Relaxed surfaces of K3ScP2O8 (P-3m1)

Miller indices refer to the conventional cell with roughly a = 5.4 Å, c = 7.5 Å. A slab's termination, or an adsorbate's site, needn't be the most stable one. Unless it was free, the lattice is the bulk crystal's, which may come from another functional.

A (0001) slab (12 K, 32 O, 8 P and 4 Sc atoms), relaxed in r2SCAN+rVV10 with the first 26 atoms held:
56
Lattice="5.4746 0 0 0 9.4823 0 0 0 30.2935" pbc="T T F"
O 0 1.711 12.664
O 1.256 3.886 12.664
O 4.219 3.886 12.664
O 2.737 6.452 12.664
O 1.481 8.627 12.664
O 3.993 8.627 12.664
K 2.737 1.58 13.035
K 0 6.322 13.035
P 0 3.161 13.225
P 2.737 7.902 13.225
O 0 3.161 14.724
O 2.737 7.902 14.724
K 0 0 15.147
K 2.737 4.741 15.147
O 2.737 1.58 15.569
O 0 6.322 15.569
P 2.737 1.58 17.068
P 0 6.322 17.068
K 0 3.161 17.258
K 2.737 7.902 17.258
O 1.481 0.855 17.629
O 3.993 0.855 17.629
O 2.737 3.031 17.629
O 1.256 5.596 17.629
O 4.219 5.596 17.629
O 0 7.772 17.629
K 0 9.333 7.969
O 2.737 1.356 8.178
O 0 6.567 8.239
K 0 3.222 9.641
P 2.737 1.514 9.678
P 0 6.362 9.725
K 2.737 7.832 9.928
O 2.737 2.98 10.188
O 1.469 0.821 10.26
O 4.006 0.821 10.26
O 1.244 5.594 10.251
O 4.23 5.594 10.251
O 0 7.771 10.391
Sc 2.737 4.717 11.413
Sc 0 0.01 11.51
Sc 2.737 4.731 18.783
Sc 0 0.024 18.881
O 2.737 6.452 19.902
O 1.269 3.921 20.034
O 4.206 3.921 20.034
O 1.493 8.629 20.042
O 3.982 8.629 20.042
O 0 1.761 20.106
K 0 6.392 20.365
P 0 3.227 20.615
P 2.737 7.861 20.569
K 2.737 1.519 20.652
O 0 3.385 22.115
O 2.737 7.656 22.055
K 2.737 4.891 22.325

A (01-11) slab (18 K, 48 O, 12 P and 6 Sc atoms), relaxed in r2SCAN+rVV10 with the first 34 atoms held:
84
Lattice="9.1782 0 0 3.2654 10.4509 0 0 0 27.5204" pbc="T T F"
O 9.567 2.746 11.672
O 11.2 7.972 11.672
K 3.265 1.847 11.767
K 4.898 7.073 11.767
O 6.142 0.949 11.862
O 7.774 6.174 11.862
K 6.593 3.676 11.953
K 8.226 8.901 11.953
O 4.559 4.311 13.324
O 6.192 9.537 13.324
P 6.44 0.856 13.385
P 8.073 6.081 13.385
O 7.64 1.796 13.691
O 8.524 4.624 13.691
O 9.273 7.022 13.691
O 10.156 9.85 13.691
O 1.273 0.918 13.83
Sc 9.487 2.771 13.76
O 2.156 3.746 13.83
O 2.905 6.144 13.83
Sc 11.12 7.997 13.76
O 3.789 8.971 13.83
P 3.356 4.687 14.136
P 4.989 9.912 14.136
O 5.237 1.231 14.196
O 6.87 6.457 14.196
K 3.203 1.867 15.568
K 4.836 7.092 15.568
O 3.655 4.594 15.659
O 5.287 9.819 15.659
O 9.407 2.796 15.848
K 6.531 3.695 15.754
O 11.04 8.022 15.848
K 8.164 8.92 15.754
K 3.353 1.949 7.815
K 4.941 6.956 7.813
O 6.061 9.568 7.843
O 4.427 4.367 7.882
K 3.66 10.327 8.437
P 5.067 4.18 9.237
O 6.334 5.113 9.344
P 6.611 9.389 9.254
O 1.379 2.318 9.403
O 5.522 2.669 9.373
O 3.071 7.766 9.395
O 7.104 7.911 9.453
O 7.83 10.367 9.462
O 8.152 1.819 9.824
O 8.952 4.26 9.806
O 9.82 7.093 9.799
O 10.549 9.539 9.82
Sc 6.296 0.897 9.876
Sc 8.014 6.105 9.86
P 9.323 2.8 10.129
P 10.966 8.07 10.128
O 5.583 9.698 10.336
O 4.207 4.474 10.45
K 1.922 5.138 11.31
K 3.371 10.418 11.575
K 8.058 0.35 15.945
K 9.507 5.63 16.21
O 7.222 6.294 17.07
O 5.847 1.07 17.185
P 9.642 2.698 17.393
P 11.285 7.968 17.391
Sc 5.133 9.871 17.645
O 0.88 1.229 17.701
O 1.609 3.675 17.722
Sc 3.415 4.663 17.661
O 2.478 6.508 17.715
O 3.277 8.949 17.696
O 3.599 0.401 18.058
O 4.325 2.857 18.067
O 8.358 3.002 18.125
O 5.907 8.099 18.148
O 10.05 8.45 18.118
O 5.095 5.655 18.176
P 4.818 1.379 18.267
P 6.362 6.588 18.284
K 7.769 0.441 19.084
O 7.002 6.401 19.639
O 5.368 1.2 19.677
K 6.488 3.812 19.708
K 8.076 8.819 19.706

A (01-12) slab (12 K, 32 O, 8 P and 4 Sc atoms), relaxed in r2SCAN+rVV10 with the first 24 atoms held:
56
Lattice="5.4746 0 0 0 12.0076 0 0 0 27.4974" pbc="T T F"
K 2.737 2.544 11.596
O 1.256 7.416 11.871
O 4.219 7.416 11.871
P 0 8.333 11.872
K 0 0 12.294
Sc 2.737 6.004 12.294
P 0 3.675 12.716
O 1.256 4.592 12.718
O 4.219 4.592 12.718
K 2.737 9.464 12.992
O 0 9.134 13.205
O 2.737 0.989 13.597
O 0 2.755 13.9
O 2.737 6.618 14.292
K 0 6.288 14.505
P 2.737 0.069 14.781
O 1.481 11.16 14.78
O 3.993 11.16 14.78
K 2.737 3.744 15.203
Sc 0 9.748 15.203
P 2.737 7.419 15.625
O 1.481 8.336 15.626
O 3.993 8.336 15.626
K 0 1.2 15.901
O 2.737 5.761 8.011
K 0 10.865 8.456
O 2.737 10.984 8.534
O 1.468 3.738 8.956
O 4.006 3.738 8.956
P 2.737 4.636 9.002
Sc 0 2.394 9.455
O 1.455 0.899 9.578
O 4.019 0.899 9.578
K 0 5.944 9.613
K 2.737 8.594 9.704
P 2.737 11.992 9.684
O 2.737 5.303 10.423
O 0 9.202 10.629
O 2.737 11.298 11.041
O 0 2.841 11.395
O 2.737 0.903 16.102
O 0 4.454 16.456
O 2.737 6.55 16.868
O 0 10.449 17.074
P 0 3.759 17.813
K 0 7.158 17.793
O 1.282 2.845 17.919
O 4.193 2.845 17.919
K 2.737 9.807 17.884
Sc 2.737 1.35 18.042
O 1.269 0.006 18.541
O 4.206 0.006 18.541
P 0 11.116 18.496
O 0 4.768 18.963
K 2.737 4.887 19.041
O 0 9.991 19.486

A (0001) slab (18 K, 48 O, 12 P and 6 Sc atoms), relaxed in r2SCAN+rVV10 with the first 34 atoms held:
84
Lattice="5.4746 0 0 0 9.4823 0 0 0 37.6603" pbc="T T F"
O 0 3.161 14.724
O 2.737 7.902 14.724
K 0 0 15.147
K 2.737 4.741 15.147
O 2.737 1.58 15.569
O 0 6.322 15.569
P 2.737 1.58 17.068
P 0 6.322 17.068
K 0 3.161 17.258
K 2.737 7.902 17.258
O 1.481 0.855 17.629
O 3.993 0.855 17.629
O 2.737 3.031 17.629
O 1.256 5.596 17.629
O 4.219 5.596 17.629
O 0 7.772 17.629
Sc 0 0 18.83
Sc 2.737 4.741 18.83
O 0 1.711 20.031
O 1.256 3.886 20.031
O 4.219 3.886 20.031
O 2.737 6.452 20.031
O 1.481 8.627 20.031
O 3.993 8.627 20.031
K 2.737 1.58 20.402
K 0 6.322 20.402
P 0 3.161 20.592
P 2.737 7.902 20.592
O 0 3.161 22.091
O 2.737 7.902 22.091
K 0 0 22.514
K 2.737 4.741 22.514
O 2.737 1.58 22.936
O 0 6.322 22.936
K 0 0.068 7.954
O 2.737 1.549 8.193
O 0 6.865 8.305
P 2.737 1.593 9.7
K 0 3.276 9.763
P 0 6.475 9.757
K 2.737 7.893 9.81
O 1.47 0.853 10.227
O 4.005 0.853 10.227
O 1.245 5.646 10.179
O 4.229 5.646 10.179
O 2.737 3.021 10.314
O 0 7.789 10.591
Sc 2.737 4.854 11.404
Sc 0 0.12 11.542
O 0 1.926 12.533
O 2.737 6.678 12.494
O 1.261 4.083 12.719
O 4.213 4.083 12.719
O 1.482 8.846 12.776
O 3.992 8.846 12.776
K 2.737 1.756 13.054
K 0 6.483 13.067
P 0 3.318 13.226
P 2.737 8.051 13.233
P 2.737 1.423 24.435
P 0 6.172 24.427
K 0 2.985 24.606
K 2.737 7.741 24.594
O 1.476 0.658 24.941
O 3.999 0.658 24.941
O 1.255 5.378 24.884
O 4.22 5.378 24.884
O 2.737 2.815 25.127
O 0 7.546 25.166
Sc 2.737 4.621 26.118
Sc 0 9.369 26.256
O 2.737 6.435 27.069
O 0 1.72 27.346
O 1.268 3.888 27.434
O 4.207 3.888 27.434
O 1.492 8.577 27.481
O 3.983 8.577 27.481
K 0 6.33 27.85
K 2.737 1.465 27.898
P 2.737 7.749 27.903
P 0 3.148 27.96
O 2.737 7.358 29.355
O 0 3.192 29.468
K 2.737 4.674 29.706
